Relaxed surfaces of Mn2Fe3Ga3 (Pmmm)

Miller indices refer to the conventional cell with roughly a = 3.6 Å, b = 3.7 Å, c = 7.6 Å. A slab's termination, or an adsorbate's site, needn't be the most stable one. Unless it was free, the lattice is the bulk crystal's, which may come from another functional.

A (112) slab (12 Fe, 12 Ga and 8 Mn atoms, net moment 51.9 μB), relaxed in RPBE:
32
Lattice="5.2315 0 0 -0.0258 9.3277 0 0 0 20.8991" pbc="T T F"
Ga 3.928 2.42 6.887
Ga 0.055 9.322 6.86
Ga 2.57 4.867 7.07
Mn 2.664 0.12 7.245
Mn 5.217 4.729 7.192
Fe 1.31 2.41 7.291
Fe 1.247 7.059 7.325
Fe 3.961 7.085 7.313
Fe 3.97 1.03 9.322
Mn 2.631 3.326 9.327
Fe 3.936 5.652 9.342
Mn 0.002 8.025 9.348
Ga 1.324 0.972 9.38
Ga 0 3.395 9.425
Fe 1.323 5.642 9.383
Ga 2.617 7.896 9.353
Ga 2.64 1.957 11.546
Fe 3.934 4.211 11.516
Ga 0.026 6.458 11.474
Ga 3.934 8.881 11.519
Mn 0.024 1.828 11.551
Fe 1.321 4.201 11.557
Mn 2.627 6.527 11.572
Fe 1.287 8.823 11.577
Fe 1.296 2.768 13.586
Fe 4.01 2.794 13.574
Fe 3.947 7.443 13.608
Mn 2.619 0.405 13.654
Mn 0.04 5.124 13.707
Ga 2.688 4.986 13.829
Ga 5.202 0.531 14.039
Ga 1.33 7.433 14.012

A (112) slab with H added as an adsorbate (24 Fe, 24 Ga, 1 H and 16 Mn atoms, net moment 103.4 μB), relaxed in RPBE with the first 32 atoms held:
65
Lattice="-10.4631 0 0 -5.2057 -9.3277 0 0 0 20.8991" pbc="T T F"
Ga -11.741 -6.908 5.637
Ga -6.51 -6.908 5.637
Ga -10.382 -0.006 5.61
Ga -5.15 -0.006 5.61
Ga -7.868 -4.461 5.82
Ga -2.636 -4.461 5.82
Mn -10.452 -4.599 5.942
Mn -5.22 -4.599 5.942
Mn -13.005 -9.207 5.995
Mn -7.773 -9.207 5.995
Fe -9.127 -6.918 6.041
Fe -3.896 -6.918 6.041
Fe -9.19 -2.269 6.075
Fe -3.959 -2.269 6.075
Fe -11.708 -2.243 6.063
Fe -6.476 -2.243 6.063
Ga -14.345 -8.356 8.13
Ga -9.114 -8.356 8.13
Fe -11.699 -8.297 8.072
Fe -6.467 -8.297 8.072
Mn -13.038 -6.001 8.077
Mn -7.807 -6.001 8.077
Fe -11.733 -3.675 8.092
Fe -9.114 -3.686 8.133
Fe -6.501 -3.675 8.092
Fe -3.882 -3.686 8.133
Ga -7.82 -1.432 8.103
Ga -2.589 -1.432 8.103
Mn -10.435 -1.303 8.098
Mn -5.204 -1.303 8.098
Ga -10.437 -5.933 8.175
Ga -5.206 -5.933 8.175
Ga -10.407 -2.867 10.225
Ga -5.175 -2.866 10.228
Mn -10.419 -7.49 10.307
Mn -5.181 -7.491 10.302
Ga -13.032 -7.374 10.28
Ga -7.801 -7.37 10.3
Fe -11.724 -5.122 10.274
Fe -9.107 -5.123 10.303
Fe -6.5 -5.116 10.264
Fe -3.881 -5.128 10.312
Mn -7.806 -2.801 10.32
Mn -2.573 -2.801 10.312
Fe -9.143 -0.501 10.339
Fe -3.913 -0.502 10.318
Ga -6.507 -0.442 10.275
Ga -1.269 -0.445 10.265
Fe -9.163 -6.552 12.334
Fe -6.42 -6.532 12.317
Mn -13.047 -8.898 12.418
Mn -7.819 -8.924 12.401
Fe -11.711 -6.559 12.351
Fe -3.87 -6.58 12.361
Fe -6.493 -1.878 12.354
Fe -1.256 -1.889 12.352
Mn -10.395 -4.209 12.46
Mn -5.163 -4.216 12.461
Ga -7.748 -4.344 12.579
Ga -2.516 -4.329 12.556
Ga -10.456 -8.814 12.758
Ga -5.237 -8.803 12.752
Ga -9.098 -1.883 12.76
Ga -3.878 -1.9 12.755
H -13.03 -7.297 13.328

A (112) slab with H added as an adsorbate (24 Fe, 24 Ga, 1 H and 16 Mn atoms, net moment 103.9 μB), relaxed in RPBE with the first 32 atoms held:
65
Lattice="-10.4631 0 0 -5.2057 -9.3277 0 0 0 20.8991" pbc="T T F"
Ga -11.741 -6.908 5.637
Ga -6.51 -6.908 5.637
Ga -10.382 -0.006 5.61
Ga -5.15 -0.006 5.61
Ga -7.868 -4.461 5.82
Ga -2.636 -4.461 5.82
Mn -10.452 -4.599 5.942
Mn -5.22 -4.599 5.942
Mn -13.005 -9.207 5.995
Mn -7.773 -9.207 5.995
Fe -9.127 -6.918 6.041
Fe -3.896 -6.918 6.041
Fe -9.19 -2.269 6.075
Fe -3.959 -2.269 6.075
Fe -11.708 -2.243 6.063
Fe -6.476 -2.243 6.063
Ga -14.345 -8.356 8.13
Ga -9.114 -8.356 8.13
Fe -11.699 -8.297 8.072
Fe -6.467 -8.297 8.072
Mn -13.038 -6.001 8.077
Mn -7.807 -6.001 8.077
Fe -11.733 -3.675 8.092
Fe -9.114 -3.686 8.133
Fe -6.501 -3.675 8.092
Fe -3.882 -3.686 8.133
Ga -7.82 -1.432 8.103
Ga -2.589 -1.432 8.103
Mn -10.435 -1.303 8.098
Mn -5.204 -1.303 8.098
Ga -10.437 -5.933 8.175
Ga -5.206 -5.933 8.175
Ga -10.407 -2.86 10.224
Ga -5.175 -2.867 10.236
Mn -10.413 -7.492 10.292
Mn -5.179 -7.493 10.306
Ga -13.038 -7.358 10.312
Ga -7.789 -7.361 10.311
Fe -11.724 -5.111 10.265
Fe -9.118 -5.12 10.304
Fe -6.503 -5.109 10.269
Fe -3.875 -5.117 10.308
Mn -7.806 -2.798 10.313
Mn -2.573 -2.795 10.317
Fe -9.142 -0.501 10.321
Fe -3.913 -0.498 10.319
Ga -6.502 -0.438 10.267
Ga -1.269 -0.441 10.269
Fe -11.664 -6.525 12.315
Fe -9.132 -6.545 12.329
Fe -6.494 -1.891 12.345
Mn -13.058 -8.903 12.402
Mn -7.821 -8.915 12.41
Fe -6.425 -6.52 12.375
Fe -3.925 -6.533 12.388
Fe -1.265 -1.881 12.357
Mn -10.398 -4.197 12.46
Mn -5.171 -4.201 12.486
Ga -7.756 -4.321 12.568
Ga -2.51 -4.325 12.568
Ga -10.47 -8.79 12.772
Ga -5.234 -8.805 12.774
Ga -9.11 -1.883 12.757
Ga -3.886 -1.891 12.755
H -5.164 -5.797 13.403

A (112) slab (24 Fe, 24 Ga and 16 Mn atoms, net moment 104.1 μB), relaxed in RPBE with the first 32 atoms held:
64
Lattice="-10.4631 0 0 -5.2057 -9.3277 0 0 0 20.8991" pbc="T T F"
Ga -11.741 -6.908 5.637
Ga -6.51 -6.908 5.637
Ga -10.382 -0.006 5.61
Ga -5.15 -0.006 5.61
Ga -7.868 -4.461 5.82
Ga -2.636 -4.461 5.82
Mn -10.452 -4.599 5.942
Mn -5.22 -4.599 5.942
Mn -13.005 -9.207 5.995
Mn -7.773 -9.207 5.995
Fe -9.127 -6.918 6.041
Fe -3.896 -6.918 6.041
Fe -9.19 -2.269 6.075
Fe -3.959 -2.269 6.075
Fe -11.708 -2.243 6.063
Fe -6.476 -2.243 6.063
Ga -14.345 -8.356 8.13
Ga -9.114 -8.356 8.13
Fe -11.699 -8.297 8.072
Fe -6.467 -8.297 8.072
Mn -13.038 -6.001 8.077
Mn -7.807 -6.001 8.077
Fe -11.733 -3.675 8.092
Fe -9.114 -3.686 8.133
Fe -6.501 -3.675 8.092
Fe -3.882 -3.686 8.133
Ga -7.82 -1.432 8.103
Ga -2.589 -1.432 8.103
Mn -10.435 -1.303 8.098
Mn -5.204 -1.303 8.098
Ga -10.437 -5.933 8.175
Ga -5.206 -5.933 8.175
Ga -10.409 -2.865 10.225
Ga -5.178 -2.866 10.225
Mn -10.413 -7.497 10.302
Mn -5.183 -7.495 10.302
Ga -13.029 -7.367 10.3
Ga -7.798 -7.368 10.296
Fe -11.732 -5.114 10.266
Fe -9.114 -5.124 10.309
Fe -6.501 -5.114 10.268
Fe -3.881 -5.123 10.306
Mn -7.809 -2.798 10.321
Mn -2.577 -2.798 10.321
Fe -9.146 -0.503 10.327
Fe -3.916 -0.503 10.326
Ga -6.503 -0.444 10.268
Ga -1.271 -0.444 10.268
Fe -9.14 -6.553 12.337
Fe -3.912 -6.552 12.337
Fe -11.652 -6.526 12.323
Fe -6.428 -6.53 12.323
Mn -13.049 -8.92 12.406
Mn -7.818 -8.92 12.405
Fe -6.491 -1.88 12.357
Fe -1.26 -1.881 12.358
Mn -10.395 -4.198 12.459
Mn -5.164 -4.2 12.462
Ga -7.748 -4.335 12.577
Ga -2.516 -4.337 12.575
Ga -10.466 -8.796 12.784
Ga -5.233 -8.794 12.784
Ga -9.108 -1.886 12.764
Ga -3.878 -1.888 12.761
